Relaxed structures from a DFT study of the reaction C (second layer) + Si (top layer) → C (top layer) + Si (second layer) (direct exchange between the top two layers; the two bonded atoms swap places directly, with no adatom or vacancy to help) on clean Si(001)-2×1, strained by +1.5% in its plane

They can include metastable forms and reference structures, such as a clean host or a free molecule. Learned potentials proposed many of the starting structures, and made any amorphous part.

A slab (CH32Si111), relaxed in r2SCAN+rVV10 with the first 64 atoms held:
144
Lattice="15.6054 0 0 0 15.6054 0 0 0 22.5" pbc="T T F"
H 1.951 0.807 6
H 5.852 0.807 6
H 9.753 0.807 6
H 13.655 0.807 6
H 1.951 3.094 6
H 5.852 3.094 6
H 9.753 3.094 6
H 13.655 3.094 6
H 1.951 4.708 6
H 5.852 4.708 6
H 9.753 4.708 6
H 13.655 4.708 6
H 1.951 6.996 6
H 5.852 6.996 6
H 9.753 6.996 6
H 13.655 6.996 6
H 1.951 8.61 6
H 5.852 8.61 6
H 9.753 8.61 6
H 13.655 8.61 6
H 1.951 10.897 6
H 5.852 10.897 6
H 9.753 10.897 6
H 13.655 10.897 6
H 1.951 12.511 6
H 5.852 12.511 6
H 9.753 12.511 6
H 13.655 12.511 6
H 1.951 14.798 6
H 5.852 14.798 6
H 9.753 14.798 6
H 13.655 14.798 6
Si 1.951 1.951 6.955
Si 5.852 1.951 6.955
Si 9.753 1.951 6.955
Si 13.655 1.951 6.955
Si 1.951 5.852 6.955
Si 5.852 5.852 6.955
Si 9.753 5.852 6.955
Si 13.655 5.852 6.955
Si 1.951 9.753 6.955
Si 5.852 9.753 6.955
Si 9.753 9.753 6.955
Si 13.655 9.753 6.955
Si 1.951 13.655 6.955
Si 5.852 13.655 6.955
Si 9.753 13.655 6.955
Si 13.655 13.655 6.955
Si 0 1.951 8.3
Si 3.901 1.951 8.3
Si 7.803 1.951 8.3
Si 11.704 1.951 8.3
Si 0 5.852 8.3
Si 3.901 5.852 8.3
Si 7.803 5.852 8.3
Si 11.704 5.852 8.3
Si 0 9.753 8.3
Si 3.901 9.753 8.3
Si 7.803 9.753 8.3
Si 11.704 9.753 8.3
Si 0 13.655 8.3
Si 3.901 13.655 8.3
Si 7.803 13.655 8.3
Si 11.704 13.655 8.3
Si 15.527 0.001 9.645
Si 0.003 3.904 9.646
Si 3.983 3.911 9.642
Si 7.798 3.899 9.628
Si 11.764 3.913 9.65
Si 7.731 7.813 9.615
Si 15.554 7.8 9.64
Si 3.957 11.703 9.632
Si 7.787 11.704 9.639
Si 11.768 11.703 9.639
Si 15.582 11.703 9.648
Si 3.903 15.6 9.636
Si 7.739 15.603 9.637
Si 11.709 0.003 9.651
Si 3.939 7.786 9.658
Si 11.707 7.796 9.658
Si 9.71 0.022 10.894
Si 2.01 3.905 10.886
Si 9.771 3.973 10.894
Si 1.934 7.785 10.884
Si 9.68 7.85 10.876
Si 1.98 11.698 10.876
Si 9.786 11.729 10.873
Si 1.906 15.598 10.877
Si 13.61 0.007 11.111
Si 5.916 3.908 11.084
Si 13.694 3.9 11.079
Si 5.871 7.766 11.105
Si 13.634 7.805 11.081
Si 5.873 11.694 11.07
Si 13.674 11.697 11.103
Si 5.812 15.579 11.065
Si 1.942 1.945 12.178
Si 9.723 1.999 12.175
Si 2.054 5.846 12.215
Si 9.586 5.937 12.226
Si 1.954 9.744 12.177
Si 9.735 9.799 12.187
Si 1.941 13.647 12.187
Si 9.752 13.674 12.189
Si 5.813 1.929 12.427
Si 13.633 1.977 12.509
Si 6.186 5.821 12.527
Si 13.686 5.85 12.455
Si 5.842 9.743 12.451
Si 13.648 9.735 12.505
Si 5.837 13.634 12.471
Si 13.638 13.649 12.502
C 7.993 5.798 13.402
Si 7.847 1.913 13.647
Si 11.577 5.784 13.638
Si 0.119 1.858 13.72
Si 3.78 2.038 13.694
Si 11.527 2.11 13.711
Si 3.981 5.739 13.735
Si 0.167 5.951 13.713
Si 7.867 9.485 13.691
Si 0.131 9.631 13.715
Si 3.789 9.839 13.689
Si 11.559 9.839 13.726
Si 3.778 13.532 13.711
Si 11.564 13.531 13.731
Si 7.912 13.669 13.677
Si 0.11 13.752 13.72
Si 8.649 4.127 14.096
Si 10.706 0.012 14.407
Si 1.043 3.904 14.437
Si 2.98 7.758 14.424
Si 10.638 7.756 14.36
Si 8.78 11.531 14.428
Si 1 11.695 14.433
Si 2.903 15.59 14.43
Si 8.312 7.324 14.743
Si 8.49 0.01 14.969
Si 10.805 4.012 15.01
Si 0.675 0 15.129
Si 3.283 3.893 15.114
Si 0.742 7.789 15.129
Si 3.23 11.68 15.121
Si 11.005 11.671 15.152

A slab (CH32Si111), relaxed in r2SCAN+rVV10 with the first 64 atoms held:
144
Lattice="15.6054 0 0 0 15.6054 0 0 0 22.5" pbc="T T F"
H 1.951 0.807 6
H 5.852 0.807 6
H 9.753 0.807 6
H 13.655 0.807 6
H 1.951 3.094 6
H 5.852 3.094 6
H 9.753 3.094 6
H 13.655 3.094 6
H 1.951 4.708 6
H 5.852 4.708 6
H 9.753 4.708 6
H 13.655 4.708 6
H 1.951 6.996 6
H 5.852 6.996 6
H 9.753 6.996 6
H 13.655 6.996 6
H 1.951 8.61 6
H 5.852 8.61 6
H 9.753 8.61 6
H 13.655 8.61 6
H 1.951 10.897 6
H 5.852 10.897 6
H 9.753 10.897 6
H 13.655 10.897 6
H 1.951 12.511 6
H 5.852 12.511 6
H 9.753 12.511 6
H 13.655 12.511 6
H 1.951 14.798 6
H 5.852 14.798 6
H 9.753 14.798 6
H 13.655 14.798 6
Si 1.951 1.951 6.955
Si 5.852 1.951 6.955
Si 9.753 1.951 6.955
Si 13.655 1.951 6.955
Si 1.951 5.852 6.955
Si 5.852 5.852 6.955
Si 9.753 5.852 6.955
Si 13.655 5.852 6.955
Si 1.951 9.753 6.955
Si 5.852 9.753 6.955
Si 9.753 9.753 6.955
Si 13.655 9.753 6.955
Si 1.951 13.655 6.955
Si 5.852 13.655 6.955
Si 9.753 13.655 6.955
Si 13.655 13.655 6.955
Si 0 1.951 8.3
Si 3.901 1.951 8.3
Si 7.803 1.951 8.3
Si 11.704 1.951 8.3
Si 0 5.852 8.3
Si 3.901 5.852 8.3
Si 7.803 5.852 8.3
Si 11.704 5.852 8.3
Si 0 9.753 8.3
Si 3.901 9.753 8.3
Si 7.803 9.753 8.3
Si 11.704 9.753 8.3
Si 0 13.655 8.3
Si 3.901 13.655 8.3
Si 7.803 13.655 8.3
Si 11.704 13.655 8.3
Si 3.964 0 9.64
Si 7.788 0 9.648
Si 7.743 3.899 9.642
Si 11.724 3.896 9.64
Si 15.546 3.901 9.641
Si 3.952 7.803 9.625
Si 7.777 7.803 9.63
Si 11.763 7.803 9.622
Si 15.592 7.803 9.643
Si 7.743 11.707 9.642
Si 11.724 11.71 9.64
Si 15.546 11.704 9.641
Si 11.755 0 9.65
Si 15.584 0 9.65
Si 3.933 3.908 9.656
Si 3.933 11.698 9.656
Si 9.783 7.804 10.843
Si 1.982 0.001 10.881
Si 9.776 0 10.903
Si 9.728 3.845 10.874
Si 1.923 3.903 10.879
Si 1.984 7.803 10.882
Si 1.923 11.703 10.88
Si 9.728 11.76 10.874
Si 5.88 0 11.093
Si 13.671 0 11.101
Si 5.847 3.924 11.119
Si 13.626 3.895 11.09
Si 5.856 7.803 11.061
Si 13.672 7.803 11.072
Si 5.847 11.681 11.119
Si 13.625 11.711 11.09
Si 9.725 5.824 12.102
Si 9.726 9.783 12.104
Si 9.741 1.935 12.223
Si 1.948 1.952 12.187
Si 1.953 5.851 12.19
Si 1.953 9.754 12.19
Si 1.948 13.654 12.186
Si 9.742 13.67 12.221
Si 5.851 1.954 12.491
Si 13.642 1.953 12.505
Si 5.884 5.905 12.508
Si 13.662 5.862 12.469
Si 5.884 9.7 12.507
Si 13.661 9.744 12.47
Si 5.851 13.651 12.491
Si 13.642 13.653 12.505
Si 11.558 5.832 13.637
Si 11.558 9.773 13.64
Si 3.781 1.853 13.714
Si 0.115 2.056 13.718
Si 7.9 2.085 13.742
Si 0.116 5.747 13.717
Si 3.794 5.965 13.716
Si 8.004 6.08 13.684
Si 8.004 9.525 13.684
Si 3.795 9.64 13.716
Si 0.116 9.857 13.717
Si 0.115 13.55 13.717
Si 7.901 13.52 13.74
Si 3.781 13.755 13.713
Si 11.576 1.829 13.755
Si 11.575 13.775 13.753
C 8.629 7.803 14.173
Si 10.429 7.802 14.207
Si 0.996 0 14.44
Si 10.612 3.845 14.41
Si 2.91 3.911 14.44
Si 0.99 7.802 14.441
Si 2.911 11.695 14.438
Si 10.611 11.759 14.411
Si 8.782 0.001 14.464
Si 8.42 4.06 15.025
Si 8.42 11.546 15.023
Si 3.223 0.001 15.124
Si 0.678 3.902 15.134
Si 3.213 7.803 15.132
Si 0.68 11.703 15.131
Si 11.012 -0.001 15.174

A slab (CH32Si111), relaxed in r2SCAN+rVV10 with the first 64 atoms held:
144
Lattice="15.6054 0 0 0 15.6054 0 0 0 22.5" pbc="T T F"
H 1.951 0.807 6
H 5.852 0.807 6
H 9.753 0.807 6
H 13.655 0.807 6
H 1.951 3.094 6
H 5.852 3.094 6
H 9.753 3.094 6
H 13.655 3.094 6
H 1.951 4.708 6
H 5.852 4.708 6
H 9.753 4.708 6
H 13.655 4.708 6
H 1.951 6.996 6
H 5.852 6.996 6
H 9.753 6.996 6
H 13.655 6.996 6
H 1.951 8.61 6
H 5.852 8.61 6
H 9.753 8.61 6
H 13.655 8.61 6
H 1.951 10.897 6
H 5.852 10.897 6
H 9.753 10.897 6
H 13.655 10.897 6
H 1.951 12.511 6
H 5.852 12.511 6
H 9.753 12.511 6
H 13.655 12.511 6
H 1.951 14.798 6
H 5.852 14.798 6
H 9.753 14.798 6
H 13.655 14.798 6
Si 1.951 1.951 6.955
Si 5.852 1.951 6.955
Si 9.753 1.951 6.955
Si 13.655 1.951 6.955
Si 1.951 5.852 6.955
Si 5.852 5.852 6.955
Si 9.753 5.852 6.955
Si 13.655 5.852 6.955
Si 1.951 9.753 6.955
Si 5.852 9.753 6.955
Si 9.753 9.753 6.955
Si 13.655 9.753 6.955
Si 1.951 13.655 6.955
Si 5.852 13.655 6.955
Si 9.753 13.655 6.955
Si 13.655 13.655 6.955
Si 0 1.951 8.3
Si 3.901 1.951 8.3
Si 7.803 1.951 8.3
Si 11.704 1.951 8.3
Si 0 5.852 8.3
Si 3.901 5.852 8.3
Si 7.803 5.852 8.3
Si 11.704 5.852 8.3
Si 0 9.753 8.3
Si 3.901 9.753 8.3
Si 7.803 9.753 8.3
Si 11.704 9.753 8.3
Si 0 13.655 8.3
Si 3.901 13.655 8.3
Si 7.803 13.655 8.3
Si 11.704 13.655 8.3
Si 3.906 3.901 9.637
Si 7.739 3.901 9.629
Si 11.725 3.901 9.631
Si 15.536 3.901 9.642
Si 3.974 7.796 9.65
Si 7.779 7.807 9.636
Si 11.773 7.806 9.635
Si 3.921 11.704 9.648
Si 7.742 11.704 9.643
Si 15.541 11.704 9.641
Si 7.778 15.602 9.636
Si 11.773 15.602 9.635
Si 3.974 0.007 9.65
Si 15.587 0.004 9.652
Si 15.587 7.799 9.652
Si 11.714 11.704 9.651
Si 9.727 3.901 10.849
Si 9.781 7.854 10.847
Si 9.781 15.554 10.846
Si 1.988 0.004 10.883
Si 1.911 3.901 10.882
Si 1.988 7.8 10.883
Si 1.918 11.704 10.88
Si 9.715 11.704 10.898
Si 5.897 0.019 11.114
Si 13.675 0.008 11.106
Si 5.816 3.901 11.066
Si 13.618 3.901 11.094
Si 5.897 7.784 11.114
Si 13.675 7.794 11.106
Si 5.832 11.704 11.098
Si 13.625 11.704 11.094
Si 9.772 1.906 12.101
Si 9.772 5.895 12.101
Si 1.953 1.953 12.194
Si 1.954 5.85 12.193
Si 1.952 9.753 12.188
Si 9.747 9.758 12.201
Si 1.952 13.656 12.187
Si 9.749 13.65 12.199
Si 5.888 1.998 12.508
Si 13.63 1.966 12.512
Si 5.887 5.804 12.508
Si 13.631 5.837 12.513
Si 5.86 9.746 12.496
Si 13.65 9.752 12.496
Si 5.86 13.663 12.496
Si 13.65 13.656 12.496
Si 11.52 1.846 13.706
Si 3.798 1.862 13.719
Si 0.111 2.057 13.722
Si 8.014 2.237 13.672
Si 8.013 5.566 13.671
Si 0.112 5.745 13.723
Si 3.798 5.941 13.718
Si 11.519 5.957 13.706
Si 3.788 9.65 13.714
Si 11.578 9.651 13.723
Si 7.924 9.8 13.733
Si 0.119 9.853 13.716
Si 0.119 13.553 13.716
Si 7.925 13.609 13.73
Si 3.787 13.76 13.715
Si 11.578 13.757 13.721
C 8.712 3.902 14.212
Si 10.514 3.901 14.324
Si 0.999 0.005 14.441
Si 0.999 7.797 14.442
Si 2.908 11.705 14.441
Si 10.693 11.703 14.439
Si 8.807 0.106 14.466
Si 2.899 3.902 14.452
Si 8.801 7.698 14.47
Si 3.23 0.007 15.123
Si 11.026 0.004 15.128
Si 0.67 3.901 15.141
Si 3.231 7.797 15.121
Si 11.022 7.798 15.126
Si 0.68 11.704 15.127
Si 8.47 11.705 15.115

A slab (CH32Si111), relaxed in r2SCAN+rVV10 with the first 64 atoms held:
144
Lattice="15.6054 0 0 0 15.6054 0 0 0 22.5" pbc="T T F"
H 1.951 0.807 6
H 5.852 0.807 6
H 9.753 0.807 6
H 13.655 0.807 6
H 1.951 3.094 6
H 5.852 3.094 6
H 9.753 3.094 6
H 13.655 3.094 6
H 1.951 4.708 6
H 5.852 4.708 6
H 9.753 4.708 6
H 13.655 4.708 6
H 1.951 6.996 6
H 5.852 6.996 6
H 9.753 6.996 6
H 13.655 6.996 6
H 1.951 8.61 6
H 5.852 8.61 6
H 9.753 8.61 6
H 13.655 8.61 6
H 1.951 10.897 6
H 5.852 10.897 6
H 9.753 10.897 6
H 13.655 10.897 6
H 1.951 12.511 6
H 5.852 12.511 6
H 9.753 12.511 6
H 13.655 12.511 6
H 1.951 14.798 6
H 5.852 14.798 6
H 9.753 14.798 6
H 13.655 14.798 6
Si 1.951 1.951 6.955
Si 5.852 1.951 6.955
Si 9.753 1.951 6.955
Si 13.655 1.951 6.955
Si 1.951 5.852 6.955
Si 5.852 5.852 6.955
Si 9.753 5.852 6.955
Si 13.655 5.852 6.955
Si 1.951 9.753 6.955
Si 5.852 9.753 6.955
Si 9.753 9.753 6.955
Si 13.655 9.753 6.955
Si 1.951 13.655 6.955
Si 5.852 13.655 6.955
Si 9.753 13.655 6.955
Si 13.655 13.655 6.955
Si 0 1.951 8.3
Si 3.901 1.951 8.3
Si 7.803 1.951 8.3
Si 11.704 1.951 8.3
Si 0 5.852 8.3
Si 3.901 5.852 8.3
Si 7.803 5.852 8.3
Si 11.704 5.852 8.3
Si 0 9.753 8.3
Si 3.901 9.753 8.3
Si 7.803 9.753 8.3
Si 11.704 9.753 8.3
Si 0 13.655 8.3
Si 3.901 13.655 8.3
Si 7.803 13.655 8.3
Si 11.704 13.655 8.3
Si 3.957 0.001 9.632
Si 7.786 0 9.639
Si 11.766 0.001 9.64
Si 15.581 0.002 9.648
Si 7.732 3.891 9.615
Si 15.554 3.905 9.641
Si 0.003 7.8 9.646
Si 3.983 7.793 9.642
Si 7.798 7.805 9.628
Si 11.764 7.791 9.649
Si 3.903 11.709 9.636
Si 7.739 11.707 9.637
Si 15.527 11.703 9.646
Si 3.939 3.918 9.659
Si 11.707 3.909 9.658
Si 11.709 11.701 9.651
Si 1.979 0.006 10.876
Si 1.934 3.918 10.885
Si 9.68 3.853 10.876
Si 9.771 7.73 10.894
Si 2.01 7.799 10.886
Si 1.906 11.711 10.877
Si 9.71 11.68 10.894
Si 9.784 15.58 10.874
Si 5.873 0.01 11.07
Si 13.673 0.007 11.103
Si 5.871 3.937 11.105
Si 13.633 3.9 11.081
Si 5.915 7.795 11.083
Si 13.694 7.805 11.078
Si 5.813 11.729 11.065
Si 13.61 11.696 11.111
Si 9.734 1.905 12.188
Si 1.953 1.959 12.178
Si 9.585 5.767 12.225
Si 2.054 5.858 12.215
Si 9.725 9.704 12.175
Si 1.943 9.759 12.179
Si 9.751 13.634 12.188
Si 1.94 13.662 12.186
Si 5.814 9.774 12.427
Si 5.842 1.961 12.451
Si 13.646 1.969 12.504
Si 6.187 5.882 12.528
Si 13.683 5.855 12.455
Si 13.631 9.727 12.509
Si 5.837 13.675 12.471
Si 13.637 13.66 12.502
C 7.993 5.905 13.402
Si 11.576 5.924 13.639
Si 7.849 9.788 13.646
Si 3.79 1.866 13.69
Si 11.558 1.866 13.724
Si 0.128 2.068 13.714
Si 7.865 2.219 13.691
Si 0.165 5.756 13.712
Si 3.983 5.961 13.735
Si 11.526 9.592 13.714
Si 3.782 9.671 13.693
Si 0.118 9.847 13.719
Si 0.109 13.555 13.72
Si 7.911 13.64 13.676
Si 3.777 13.779 13.709
Si 11.563 13.778 13.729
Si 8.652 7.576 14.097
Si 0.996 0.007 14.437
Si 8.777 0.173 14.426
Si 2.982 3.945 14.428
Si 10.64 3.951 14.36
Si 1.037 7.801 14.442
Si 2.901 11.721 14.431
Si 10.705 11.691 14.408
Si 8.315 4.38 14.739
Si 10.808 7.693 15.019
Si 8.488 11.691 14.966
Si 3.226 0.025 15.117
Si 11.001 0.034 15.145
Si 0.743 3.915 15.119
Si 3.279 7.81 15.101
Si 0.674 11.703 15.13
